Relaxed structures: F-43m BeTe(110) on I4/mmm Sr2TiO4(001)

2 cells of BeTe(110) on 3 of Sr2TiO4(001), with [1-10] along [010]; the film is strained by +3.1% and −2.8% in the plane and −0.5% along its normal. The learned potential PET-MAD placed the film on the substrate, for up to three pairs of terminations. DFT then relaxed up to 6 Å on each side of the interface, with the rest of the substrate held and the rest of the film rigid, and the same atoms of each slab alone.

The interface (20 Be, 36 O, 18 Sr, 20 Te and 9 Ti atoms), relaxed in r2SCAN+rVV10:
103
Lattice="3.8813 0 0 0 11.6439 0 0 0 51.2" pbc="T T F"
O 3.874 -0.001 6.747
O 3.874 3.88 6.747
O 3.874 7.762 6.747
Sr 1.946 1.946 6.914
Sr 1.946 5.828 6.914
Sr 1.946 9.709 6.914
Ti 0.002 0.004 8.687
O 1.937 0.001 8.701
O 3.878 1.942 8.699
Ti 0.002 3.885 8.687
O 1.937 3.882 8.701
O 3.878 5.823 8.699
Ti 0.002 7.767 8.687
O 1.937 7.764 8.701
O 3.878 9.704 8.699
Sr 1.942 1.944 10.546
Sr 1.942 5.825 10.546
Sr 1.942 9.706 10.546
O 3.876 0.001 10.7
O 3.876 3.882 10.7
O 3.876 7.764 10.7
O 1.941 1.941 13.013
O 1.941 5.822 13.013
O 1.941 9.703 13.013
Sr 0 0 13.172
Sr 0 3.881 13.172
Sr 0 7.763 13.172
O 1.941 0 15.003
O 0 1.941 15.003
Ti 1.941 1.941 15.003
O 1.941 3.881 15.003
O 0 5.822 15.003
Ti 1.941 5.822 15.003
O 1.941 7.763 15.003
O 0 9.703 15.003
Ti 1.941 9.703 15.003
Sr 0 0 16.834
Sr 0 3.881 16.834
Sr 0 7.763 16.834
O 1.941 1.941 16.993
O 1.941 5.822 16.993
O 1.941 9.703 16.993
O 0.002 3.883 19.286
O 0.002 7.771 19.317
O 0.002 11.621 19.301
Sr 1.941 1.949 19.442
Sr 1.941 5.824 19.452
Sr 1.941 9.688 19.454
Ti 0.001 0.002 21.291
O 0.002 1.937 21.27
Ti 0.001 3.882 21.297
O 1.943 3.879 21.282
O 0.002 5.819 21.29
Ti 0.001 7.754 21.331
O 1.943 7.76 21.321
O 0.002 9.698 21.332
O 1.943 11.64 21.287
Sr 1.941 1.931 23.057
Sr 1.941 5.798 23.101
Sr 1.941 9.733 23.078
O 0.004 3.876 23.229
O 0.003 0.036 23.25
O 0.003 7.709 23.289
Te 1.956 3.22 26.362
Te 1.957 9.006 26.412
Be 0.016 2.013 26.941
Be 0.017 7.784 26.885
Be 1.956 4.532 28.432
Be 1.956 10.368 28.436
Te 0.015 0.19 28.469
Te 0.015 5.997 28.465
Te 1.957 3.116 30.447
Te 1.957 8.941 30.446
Be 0.017 1.642 30.458
Be 0.017 7.467 30.455
Te 0.018 0.201 32.431
Be 1.959 4.552 32.431
Te 0.018 6.023 32.431
Be 1.959 10.374 32.431
Be 0.018 1.641 34.417
Te 1.959 3.112 34.416
Be 0.018 7.463 34.417
Te 1.959 8.934 34.416
Te 0.018 0.201 36.402
Be 1.959 4.552 36.403
Te 0.018 6.023 36.402
Be 1.959 10.374 36.403
Be 0.018 1.641 38.389
Te 1.959 3.112 38.388
Be 0.018 7.463 38.389
Te 1.959 8.934 38.388
Te 0.02 0.212 40.368
Be 1.96 4.562 40.352
Te 0.02 6.034 40.368
Be 1.96 10.384 40.352
Te 1.96 3.105 42.33
Te 1.96 8.927 42.33
Be 0.019 1.634 42.4
Be 0.019 7.456 42.4
Be 1.96 4.971 43.81
Be 1.96 10.793 43.81
Te 0.02 0.302 44.454
Te 0.02 6.124 44.454

The strained slab of F-43m BeTe(110) alone (20 Be and 20 Te atoms), relaxed in r2SCAN+rVV10:
40
Lattice="3.8813 0 0 0 11.6439 0 0 0 32" pbc="T T F"
Te 1.963 3.216 6.956
Te 1.961 9.039 6.954
Be 0.021 2.061 7.603
Be 0.019 7.883 7.603
Be 1.96 4.547 9.011
Be 1.962 10.37 9.01
Te 0.021 0.198 9.082
Te 0.02 6.02 9.082
Te 1.962 3.123 11.041
Te 1.962 8.946 11.041
Be 0.021 1.653 11.06
Be 0.021 7.475 11.061
Te 0.02 0.202 13.023
Be 1.96 4.552 13.024
Te 0.02 6.024 13.023
Be 1.96 10.374 13.024
Be 0.019 1.641 15.009
Te 1.96 3.113 15.008
Be 0.019 7.463 15.009
Te 1.96 8.935 15.008
Te 0.02 0.202 16.994
Be 1.96 4.552 16.995
Te 0.02 6.024 16.994
Be 1.96 10.374 16.995
Be 0.019 1.641 18.981
Te 1.96 3.113 18.98
Be 0.019 7.463 18.981
Te 1.96 8.935 18.98
Be 1.961 4.563 20.944
Be 1.961 10.385 20.944
Te 0.021 0.212 20.96
Te 0.021 6.034 20.96
Te 1.962 3.106 22.922
Te 1.962 8.928 22.922
Be 0.021 1.634 22.992
Be 0.021 7.456 22.992
Be 1.961 4.971 24.402
Be 1.961 10.793 24.402
Te 0.021 0.303 25.046
Te 0.021 6.125 25.046
